Relaxed structures: Fm-3m Cu(100) on Fdd2 Y3Ge5(011)

10 cells of Cu(100) on 1 of Y3Ge5(011), with [01-3] along [100]; the film is strained by +1.8% and −2.2% in the plane and +0.5% along its normal. The learned potential PET-MAD placed the film on the substrate, for up to three pairs of terminations. DFT then relaxed up to 6 Å on each side of the interface, with the rest of the substrate held and the rest of the film rigid, and the same atoms of each slab alone.

The interface (70 Cu, 30 Ge and 18 Y atoms), relaxed in r2SCAN+rVV10:
118
Lattice="5.7444 0 0 0 11.0352 0 0 0 40.32" pbc="T T F"
Y 4.387 3.045 6.648
Y 5.662 8.565 6.655
Ge 1.548 2.397 6.853
Ge 2.759 7.914 6.866
Ge 5.679 0.406 6.977
Ge 4.374 5.92 6.961
Y 1.504 5.318 7.998
Y 2.801 10.834 7.999
Ge 2.805 2.783 9.082
Ge 1.498 8.301 9.085
Ge 4.571 4.728 9.244
Ge 5.473 10.251 9.257
Y 0.069 2.055 9.862
Y 4.238 7.568 9.857
Ge 3.263 0.849 10.704
Ge 1.051 6.369 10.707
Y 2.872 4.246 11.703
Y 1.436 9.763 11.703
Ge 0 3.758 12.319
Ge 4.308 9.275 12.319
Ge 1.441 1.669 12.521
Ge 2.867 7.186 12.521
Y 4.387 1.061 13.417
Y 5.665 6.579 13.417
Ge 4.303 4.043 14.399
Ge 0.005 9.56 14.399
Ge 1.782 0.442 14.71
Ge 2.526 5.96 14.71
Y 1.357 3.311 15.196
Y 2.951 8.829 15.196
Ge 3.962 2.195 16.097
Ge 0.346 7.713 16.097
Y 4.252 5.435 17.047
Y 0.118 10.958 17.056
Ge 1.339 4.932 17.741
Ge 3.029 10.473 17.732
Ge 0.025 2.793 17.996
Ge 4.317 8.301 17.98
Y 2.899 2.277 18.823
Y 1.435 7.773 18.808
Ge 2.826 5.347 19.799
Ge 1.646 10.724 19.828
Y 4.579 10.182 20.422
Y 5.637 4.543 20.524
Ge 4.615 1.941 21.349
Ge 4.764 7.361 21.275
Ge 2.378 3.321 21.434
Ge 2.223 8.667 21.409
Cu 0.588 2.604 23.019
Cu 5.205 0.36 23.113
Cu 2.904 1.451 23.11
Cu 4.073 3.734 23.141
Cu 2.914 6.936 23.113
Cu 0.602 8.111 23.102
Cu 4.051 9.18 23.096
Cu 1.735 10.348 23.073
Cu 1.703 4.83 23.168
Cu 5.195 5.909 23.171
Cu 1.185 0.942 24.861
Cu 4.637 2.034 24.907
Cu 2.318 3.123 24.898
Cu 0.024 4.235 24.915
Cu 3.47 5.341 24.926
Cu 1.187 6.464 24.911
Cu 4.631 7.568 24.925
Cu 2.324 8.653 24.905
Cu 0.024 9.768 24.877
Cu 3.47 10.852 24.883
Cu 5.207 0.377 26.674
Cu 2.913 1.474 26.677
Cu 0.612 2.576 26.681
Cu 4.046 3.685 26.679
Cu 1.749 4.789 26.685
Cu 5.207 5.899 26.69
Cu 2.908 7.004 26.688
Cu 0.605 8.115 26.682
Cu 4.049 9.22 26.68
Cu 1.749 10.316 26.672
Cu 1.181 0.931 28.464
Cu 4.628 2.035 28.464
Cu 2.33 3.138 28.464
Cu 0.033 4.242 28.464
Cu 3.479 5.345 28.464
Cu 1.181 6.449 28.464
Cu 4.628 7.552 28.464
Cu 2.33 8.656 28.464
Cu 0.033 9.759 28.464
Cu 3.479 10.863 28.464
Cu 5.203 0.38 30.226
Cu 2.905 1.484 30.226
Cu 0.607 2.587 30.226
Cu 4.054 3.691 30.226
Cu 1.756 4.794 30.226
Cu 5.203 5.898 30.226
Cu 2.905 7.001 30.226
Cu 0.607 8.105 30.226
Cu 4.054 9.208 30.226
Cu 1.756 10.312 30.226
Cu 1.179 0.93 32.011
Cu 4.625 2.033 32.011
Cu 2.328 3.137 32.011
Cu 0.03 4.24 32.011
Cu 3.477 5.344 32.011
Cu 1.179 6.447 32.011
Cu 4.625 7.551 32.011
Cu 2.328 8.655 32.011
Cu 0.03 9.758 32.011
Cu 3.477 10.861 32.011
Cu 5.2 0.377 33.736
Cu 2.903 1.481 33.736
Cu 0.605 2.584 33.736
Cu 4.051 3.688 33.736
Cu 1.754 4.791 33.736
Cu 5.2 5.895 33.736
Cu 2.903 6.998 33.736
Cu 0.605 8.102 33.736
Cu 4.051 9.205 33.736
Cu 1.754 10.309 33.736

The slab of Fdd2 Y3Ge5(011) alone (30 Ge and 18 Y atoms), relaxed in r2SCAN+rVV10:
48
Lattice="5.7444 0 0 0 11.0352 0 0 0 28" pbc="T T F"
Y 4.387 3.045 6.516
Y 5.662 8.565 6.524
Ge 1.548 2.397 6.721
Ge 2.759 7.914 6.734
Ge 5.679 0.406 6.846
Ge 4.374 5.92 6.83
Y 1.504 5.318 7.866
Y 2.801 10.834 7.867
Ge 2.805 2.783 8.95
Ge 1.498 8.301 8.953
Ge 4.571 4.728 9.112
Ge 5.473 10.251 9.125
Y 0.069 2.055 9.73
Y 4.238 7.568 9.725
Ge 3.263 0.849 10.572
Ge 1.051 6.369 10.575
Y 2.872 4.246 11.571
Y 1.436 9.763 11.571
Ge 0 3.758 12.188
Ge 4.308 9.275 12.188
Ge 1.441 1.669 12.389
Ge 2.867 7.186 12.389
Y 4.387 1.061 13.285
Y 5.665 6.579 13.285
Ge 4.303 4.043 14.267
Ge 0.005 9.56 14.267
Ge 1.782 0.442 14.578
Ge 2.526 5.96 14.578
Y 1.357 3.311 15.064
Y 2.951 8.829 15.064
Ge 3.962 2.195 15.965
Ge 0.346 7.713 15.965
Y 4.324 5.505 16.929
Y 5.729 11.022 16.929
Ge 1.46 4.999 17.579
Ge 2.847 10.517 17.58
Ge 5.718 2.953 17.759
Ge 4.335 8.47 17.759
Y 2.806 2.308 18.715
Y 1.502 7.825 18.715
Ge 5.519 1.514 19.789
Ge 2.757 5.315 19.77
Ge 4.533 7.032 19.789
Ge 1.551 10.833 19.771
Y 5.723 4.339 20.461
Y 4.328 9.857 20.461
Ge 2.9 3.67 21.47
Ge 1.404 9.186 21.469

The strained slab of Fm-3m Cu(100) alone (70 Cu atoms), relaxed in r2SCAN+rVV10:
70
Lattice="5.7444 0 0 0 11.0352 0 0 0 24" pbc="T T F"
Cu 5.232 0.375 6.7
Cu 2.935 1.48 6.7
Cu 0.635 2.583 6.7
Cu 4.082 3.688 6.701
Cu 1.785 4.789 6.701
Cu 5.232 5.894 6.701
Cu 2.935 6.995 6.7
Cu 0.637 8.1 6.7
Cu 4.083 9.203 6.7
Cu 1.786 10.307 6.7
Cu 1.211 0.927 8.433
Cu 4.657 2.031 8.434
Cu 2.359 3.134 8.434
Cu 0.062 4.238 8.435
Cu 3.508 5.342 8.435
Cu 1.211 6.445 8.434
Cu 4.657 7.549 8.435
Cu 2.36 8.652 8.434
Cu 0.062 9.755 8.434
Cu 3.509 10.859 8.433
Cu 5.233 0.376 10.22
Cu 2.935 1.479 10.22
Cu 0.637 2.582 10.22
Cu 4.083 3.686 10.22
Cu 1.786 4.79 10.22
Cu 5.233 5.894 10.221
Cu 2.934 6.997 10.221
Cu 0.637 8.101 10.22
Cu 4.083 9.205 10.22
Cu 1.785 10.308 10.22
Cu 1.212 0.928 12.002
Cu 4.658 2.031 12.002
Cu 2.36 3.135 12.002
Cu 0.063 4.238 12.002
Cu 3.509 5.342 12.002
Cu 1.212 6.445 12.002
Cu 4.658 7.549 12.002
Cu 2.36 8.652 12.002
Cu 0.063 9.756 12.002
Cu 3.509 10.859 12.002
Cu 5.233 0.377 13.764
Cu 2.935 1.48 13.764
Cu 0.637 2.584 13.764
Cu 4.084 3.687 13.764
Cu 1.786 4.791 13.764
Cu 5.233 5.894 13.764
Cu 2.935 6.998 13.764
Cu 0.637 8.101 13.764
Cu 4.084 9.205 13.764
Cu 1.786 10.308 13.764
Cu 1.209 0.926 15.549
Cu 4.656 2.03 15.549
Cu 2.358 3.133 15.549
Cu 0.06 4.237 15.549
Cu 3.507 5.34 15.549
Cu 1.209 6.444 15.549
Cu 4.656 7.547 15.549
Cu 2.358 8.651 15.549
Cu 0.06 9.754 15.549
Cu 3.507 10.858 15.549
Cu 5.231 0.374 17.274
Cu 2.933 1.477 17.274
Cu 0.635 2.581 17.274
Cu 4.082 3.684 17.274
Cu 1.784 4.788 17.274
Cu 5.231 5.891 17.274
Cu 2.933 6.995 17.274
Cu 0.635 8.098 17.274
Cu 4.082 9.202 17.274
Cu 1.784 10.305 17.274

The interface (70 Cu, 30 Ge and 18 Y atoms), relaxed in r2SCAN+rVV10:
118
Lattice="5.7444 0 0 0 11.0352 0 0 0 40.96" pbc="T T F"
Ge 4.415 0.199 6.697
Ge 5.626 5.717 6.69
Y 4.489 3.05 7.818
Y 5.559 8.567 7.82
Ge 1.609 2.432 8.334
Ge 2.696 7.954 8.341
Ge 0.122 0.423 8.567
Ge 4.18 5.94 8.563
Y 1.422 5.293 9.41
Y 2.883 10.812 9.411
Ge 2.902 2.794 10.456
Ge 1.398 8.312 10.458
Ge 4.626 4.711 10.775
Ge 5.42 10.233 10.782
Y 0.109 2.056 11.263
Y 4.196 7.572 11.257
Ge 3.219 0.924 12.134
Ge 1.09 6.442 12.134
Y 2.872 4.246 13.108
Y 1.436 9.763 13.108
Ge 0 3.758 13.725
Ge 4.308 9.275 13.725
Ge 1.441 1.669 13.927
Ge 2.867 7.186 13.927
Y 4.387 1.061 14.823
Y 5.665 6.579 14.823
Ge 4.303 4.043 15.805
Ge 0.005 9.56 15.805
Ge 1.782 0.442 16.116
Ge 2.526 5.96 16.116
Y 1.357 3.311 16.602
Y 2.951 8.829 16.602
Ge 3.973 2.218 17.529
Ge 0.348 7.702 17.555
Y 5.741 0 18.454
Y 4.281 5.498 18.467
Ge 2.835 10.567 19.041
Ge 1.464 5.122 19.069
Ge 0.078 2.964 19.238
Ge 4.239 8.399 19.307
Y 2.844 2.34 20.302
Y 1.443 7.871 20.395
Ge 1.476 10.835 21.352
Ge 5.504 1.693 21.502
Y 0.144 4.612 21.632
Y 4.29 10.141 21.583
Ge 3.042 4.98 21.752
Ge 4.436 7.185 21.771
Cu 2.713 0.993 23.542
Cu 3.88 3.223 23.546
Cu 2.548 6.729 23.479
Cu 1.538 9.792 23.548
Cu 0.294 7.672 23.586
Cu 0.534 2.279 23.679
Cu 1.714 4.438 23.838
Cu 3.835 8.76 23.838
Cu 5.104 0.071 23.891
Cu 4.804 5.541 23.901
Cu 3.264 10.487 25.447
Cu 1.054 0.544 25.494
Cu 4.423 1.698 25.48
Cu 2.193 2.706 25.465
Cu 5.594 3.851 25.456
Cu 0.955 6.098 25.459
Cu 2.076 8.258 25.452
Cu 5.608 9.347 25.478
Cu 3.264 4.958 25.609
Cu 4.382 7.178 25.596
Cu 5.011 0 27.25
Cu 2.725 1.085 27.294
Cu 0.421 2.193 27.264
Cu 3.866 3.294 27.296
Cu 1.541 4.396 27.275
Cu 5.023 5.501 27.293
Cu 2.669 6.635 27.298
Cu 0.394 7.725 27.294
Cu 3.837 8.856 27.281
Cu 1.558 9.923 27.271
Cu 0.981 0.547 29.069
Cu 4.428 1.65 29.069
Cu 2.13 2.754 29.069
Cu 5.576 3.858 29.069
Cu 3.279 4.961 29.069
Cu 0.981 6.065 29.069
Cu 4.428 7.168 29.069
Cu 2.13 8.271 29.069
Cu 5.576 9.375 29.069
Cu 3.279 10.479 29.069
Cu 2.704 1.099 30.831
Cu 0.407 2.203 30.831
Cu 3.853 3.306 30.831
Cu 1.556 4.41 30.831
Cu 5.002 5.513 30.831
Cu 2.704 6.617 30.831
Cu 0.407 7.721 30.831
Cu 3.853 8.824 30.831
Cu 1.556 9.928 30.831
Cu 5.002 11.031 30.831
Cu 0.978 0.545 32.615
Cu 4.425 1.649 32.615
Cu 2.127 2.752 32.615
Cu 5.574 3.856 32.615
Cu 3.276 4.96 32.615
Cu 0.978 6.063 32.615
Cu 4.425 7.167 32.615
Cu 2.127 8.27 32.615
Cu 5.574 9.374 32.615
Cu 3.276 10.477 32.615
Cu 2.702 1.096 34.341
Cu 0.404 2.2 34.341
Cu 3.851 3.304 34.341
Cu 1.553 4.407 34.341
Cu 5 5.511 34.341
Cu 2.702 6.614 34.341
Cu 0.404 7.718 34.341
Cu 3.851 8.821 34.341
Cu 1.553 9.925 34.341
Cu 5 11.028 34.341

The slab of Fdd2 Y3Ge5(011) alone (30 Ge and 18 Y atoms), relaxed in r2SCAN+rVV10:
48
Lattice="5.7444 0 0 0 11.0352 0 0 0 28" pbc="T T F"
Ge 4.415 0.199 6.514
Ge 5.626 5.717 6.507
Y 4.489 3.05 7.635
Y 5.559 8.567 7.636
Ge 1.609 2.432 8.151
Ge 2.696 7.954 8.158
Ge 0.122 0.423 8.384
Ge 4.18 5.94 8.38
Y 1.422 5.293 9.227
Y 2.883 10.812 9.228
Ge 2.902 2.794 10.273
Ge 1.398 8.312 10.274
Ge 4.626 4.711 10.592
Ge 5.42 10.233 10.598
Y 0.109 2.056 11.08
Y 4.196 7.572 11.074
Ge 3.219 0.924 11.95
Ge 1.09 6.442 11.95
Y 2.872 4.246 12.925
Y 1.436 9.763 12.925
Ge 0 3.758 13.542
Ge 4.308 9.275 13.542
Ge 1.441 1.669 13.744
Ge 2.867 7.186 13.744
Y 4.387 1.061 14.64
Y 5.665 6.579 14.64
Ge 4.303 4.043 15.621
Ge 0.005 9.56 15.621
Ge 1.782 0.442 15.933
Ge 2.526 5.96 15.933
Y 1.357 3.311 16.419
Y 2.951 8.829 16.419
Ge 3.976 2.196 17.322
Ge 0.333 7.714 17.322
Y 4.297 5.507 18.297
Y 0.011 11.025 18.297
Ge 1.462 5.043 18.91
Ge 2.847 10.56 18.911
Ge 0.047 2.915 19.074
Ge 4.263 8.432 19.074
Y 2.87 2.293 20.062
Y 1.439 7.811 20.062
Ge 2.759 5.151 21.206
Ge 1.551 10.669 21.207
Ge 5.737 1.643 21.273
Ge 4.315 7.161 21.273
Y 5.692 4.566 21.518
Y 4.361 10.084 21.518
